Relaxed surfaces of Ti4N5 (I4/m)

Miller indices refer to the conventional cell with roughly a = 6.6 Å, c = 4.2 Å. A slab's termination, or an adsorbate's site, needn't be the most stable one. Unless it was free, the lattice is the bulk crystal's, which may come from another functional.

A (001) slab with Cl added as an adsorbate (1 Cl, 25 N and 20 Ti atoms), relaxed in RPBE with the first 27 atoms held:
46
Lattice="6.7231 0 0 0 6.7231 0 0 0 23.0522" pbc="T T F"
N 3.362 3.362 5.906
N 2.165 0.722 6.139
N 6.001 2.165 6.139
N 0.722 4.558 6.139
N 4.558 6.001 6.139
Ti 4.058 1.369 6.215
Ti 1.369 2.665 6.215
Ti 5.354 4.058 6.215
Ti 2.665 5.354 6.215
N 0 0 8.226
Ti 1.931 0.675 8.203
N 4.087 1.283 8.158
Ti 6.048 1.931 8.203
N 1.283 2.636 8.158
N 5.44 4.087 8.158
Ti 0.675 4.793 8.203
N 2.636 5.44 8.158
Ti 4.793 6.048 8.203
N 2.118 0.719 10.276
Ti 4.054 1.422 10.276
N 6.004 2.118 10.276
Ti 1.422 2.669 10.276
N 3.362 3.362 10.276
Ti 5.301 4.054 10.276
N 0.719 4.605 10.276
Ti 2.669 5.301 10.276
N 4.605 6.004 10.276
N 6.72 0 12.347
Ti 1.896 0.665 12.356
N 4.098 1.277 12.392
Ti 6.02 1.995 12.371
N 1.271 2.625 12.39
N 5.479 4.122 12.356
Ti 0.652 4.783 12.367
N 2.629 5.436 12.389
Ti 4.804 6.001 12.403
Ti 4.061 1.343 14.332
Ti 2.674 5.267 14.346
N 2.143 0.773 14.392
N 5.949 2.229 14.385
Ti 1.43 2.641 14.356
N 0.736 4.59 14.411
N 4.532 6.052 14.393
N 3.277 3.383 14.621
Ti 5.492 4.115 14.707
Cl 5.512 4.254 16.992

A (001) slab with Cl added as an adsorbate (1 Cl, 25 N and 20 Ti atoms), relaxed in RPBE with the first 27 atoms held:
46
Lattice="6.7231 0 0 0 6.7231 0 0 0 23.0522" pbc="T T F"
N 3.362 3.362 5.906
N 2.165 0.722 6.139
N 6.001 2.165 6.139
N 0.722 4.558 6.139
N 4.558 6.001 6.139
Ti 4.058 1.369 6.215
Ti 1.369 2.665 6.215
Ti 5.354 4.058 6.215
Ti 2.665 5.354 6.215
N 0 0 8.226
Ti 1.931 0.675 8.203
N 4.087 1.283 8.158
Ti 6.048 1.931 8.203
N 1.283 2.636 8.158
N 5.44 4.087 8.158
Ti 0.675 4.793 8.203
N 2.636 5.44 8.158
Ti 4.793 6.048 8.203
N 2.118 0.719 10.276
Ti 4.054 1.422 10.276
N 6.004 2.118 10.276
Ti 1.422 2.669 10.276
N 3.362 3.362 10.276
Ti 5.301 4.054 10.276
N 0.719 4.605 10.276
Ti 2.669 5.301 10.276
N 4.605 6.004 10.276
N 0 0 12.336
Ti 1.973 0.685 12.386
N 4.102 1.27 12.421
Ti 6.016 1.896 12.363
N 1.257 2.635 12.384
N 5.466 4.088 12.384
Ti 0.707 4.827 12.363
N 2.621 5.454 12.421
Ti 4.75 6.038 12.386
N 2.133 0.839 14.316
Ti 1.282 2.623 14.331
Ti 5.441 4.1 14.331
N 4.59 5.884 14.316
N 6.005 2.156 14.424
N 0.719 4.567 14.424
Ti 3.994 1.453 14.532
Ti 2.729 5.27 14.532
N 3.362 3.362 14.717
Cl 3.362 0 16.728

A (001) slab (25 N and 20 Ti atoms), relaxed in RPBE with the first 27 atoms held:
45
Lattice="6.7231 0 0 0 6.7231 0 0 0 23.0522" pbc="T T F"
N 3.362 3.362 5.906
N 2.165 0.722 6.139
N 6.001 2.165 6.139
N 0.722 4.558 6.139
N 4.558 6.001 6.139
Ti 4.058 1.369 6.215
Ti 1.369 2.665 6.215
Ti 5.354 4.058 6.215
Ti 2.665 5.354 6.215
N 0 0 8.226
Ti 1.931 0.675 8.203
N 4.087 1.283 8.158
Ti 6.048 1.931 8.203
N 1.283 2.636 8.158
N 5.44 4.087 8.158
Ti 0.675 4.793 8.203
N 2.636 5.44 8.158
Ti 4.793 6.048 8.203
N 2.118 0.719 10.276
Ti 4.054 1.422 10.276
N 6.004 2.118 10.276
Ti 1.422 2.669 10.276
N 3.362 3.362 10.276
Ti 5.301 4.054 10.276
N 0.719 4.605 10.276
Ti 2.669 5.301 10.276
N 4.605 6.004 10.276
N 6.72 0.002 12.325
Ti 0.674 4.796 12.344
Ti 4.785 6.046 12.343
Ti 1.923 0.675 12.351
N 4.086 1.28 12.393
Ti 6.047 1.931 12.35
N 1.285 2.633 12.391
N 5.442 4.088 12.395
N 2.634 5.436 12.392
Ti 4.063 1.338 14.335
Ti 1.402 2.663 14.34
Ti 5.389 4.06 14.334
Ti 2.668 5.327 14.336
N 2.15 0.737 14.411
N 5.977 2.169 14.41
N 0.701 4.565 14.414
N 4.546 6.018 14.414
N 3.328 3.377 14.647

A (130) slab (20 N and 16 Ti atoms), relaxed in RPBE:
36
Lattice="4.1761 0 0 2.0881 10.6301 0 0 0 21.2923" pbc="T T F"
N 2.088 10.578 7.231
N 4.176 4.005 7.328
Ti 2.088 4.352 7.42
N 2.088 2.037 7.487
N 2.088 6.289 7.493
Ti 2.088 8.538 7.478
N 4.176 8.638 7.458
Ti 4.176 2.089 7.626
Ti 4.176 10.623 7.644
N 2.088 4.259 9.371
Ti 2.088 6.332 9.356
N 2.088 8.394 9.389
Ti 4.176 8.448 9.511
Ti 2.088 2.088 9.648
N 4.176 2.21 9.59
N 4.176 10.627 9.596
Ti 4.176 4.334 9.71
N 4.176 6.368 9.718
Ti 4.176 2.164 11.645
N 4.176 8.514 11.574
Ti 4.176 10.548 11.582
N 2.088 2.042 11.702
N 4.176 4.255 11.696
Ti 4.176 6.434 11.782
N 2.088 6.488 11.903
Ti 2.088 8.55 11.936
N 2.088 10.623 11.921
Ti 4.176 4.26 13.648
Ti 2.088 2.163 13.667
N 4.176 2.215 13.805
N 4.176 6.244 13.834
Ti 2.088 6.344 13.814
N 2.088 8.593 13.799
Ti 2.088 10.53 13.873
N 2.088 0.247 13.964
N 2.088 4.304 14.061

A (130) slab with Cl added as an adsorbate (1 Cl, 40 N and 32 Ti atoms), relaxed in RPBE with the first 36 atoms held:
73
Lattice="8.3522 0 0 2.0881 10.6301 0 0 0 21.2923" pbc="T T F"
N 2.088 10.578 5.981
N 6.264 10.578 5.981
N 4.176 4.005 6.078
N 8.352 4.005 6.078
N 2.088 2.037 6.237
N 6.264 2.037 6.237
Ti 2.088 4.352 6.17
Ti 6.264 4.352 6.17
N 2.088 6.289 6.243
N 6.264 6.289 6.243
Ti 2.088 8.538 6.228
Ti 6.264 8.538 6.228
N 4.176 8.638 6.208
N 8.352 8.638 6.208
Ti 4.176 2.089 6.376
Ti 8.352 2.089 6.376
Ti 4.176 10.623 6.394
Ti 8.352 10.623 6.394
N 2.088 4.259 8.121
N 6.264 4.259 8.121
Ti 2.088 6.332 8.106
Ti 6.264 6.332 8.106
N 2.088 8.394 8.139
N 6.264 8.394 8.139
N 4.176 2.21 8.34
N 8.352 2.21 8.34
Ti 4.176 8.448 8.261
Ti 8.352 8.448 8.261
N 4.176 10.627 8.346
N 8.352 10.627 8.346
Ti 2.088 2.088 8.398
Ti 6.264 2.088 8.398
Ti 4.176 4.334 8.46
Ti 8.352 4.334 8.46
N 4.176 6.368 8.468
N 8.352 6.368 8.468
N 4.164 8.519 10.317
N 8.365 8.517 10.314
N 6.263 2.041 10.44
N 2.089 2.062 10.442
Ti 4.178 2.13 10.389
Ti 8.351 2.075 10.402
N 4.198 4.255 10.437
N 8.33 4.274 10.426
Ti 8.402 10.549 10.422
Ti 4.128 10.555 10.403
Ti 4.15 6.424 10.529
Ti 8.38 6.427 10.532
N 2.091 6.48 10.644
N 6.262 6.517 10.634
Ti 6.26 8.561 10.617
N 6.258 10.622 10.646
Ti 2.093 8.575 10.724
N 2.091 10.62 10.653
Ti 6.274 2.128 12.414
Ti 2.078 2.192 12.405
Ti 4.248 4.245 12.394
Ti 8.282 4.251 12.38
N 4.178 2.196 12.538
N 8.352 2.231 12.502
N 4.181 6.233 12.549
N 8.35 6.239 12.542
Ti 6.26 6.462 12.532
N 6.256 8.547 12.504
N 2.111 0.234 12.599
N 6.231 0.212 12.58
Ti 2.092 6.272 12.576
N 2.105 8.55 12.582
Ti 6.246 10.53 12.581
N 2.091 4.298 12.806
N 6.263 4.279 12.785
Ti 2.127 10.415 12.89
Cl 8.341 0.05 15.185
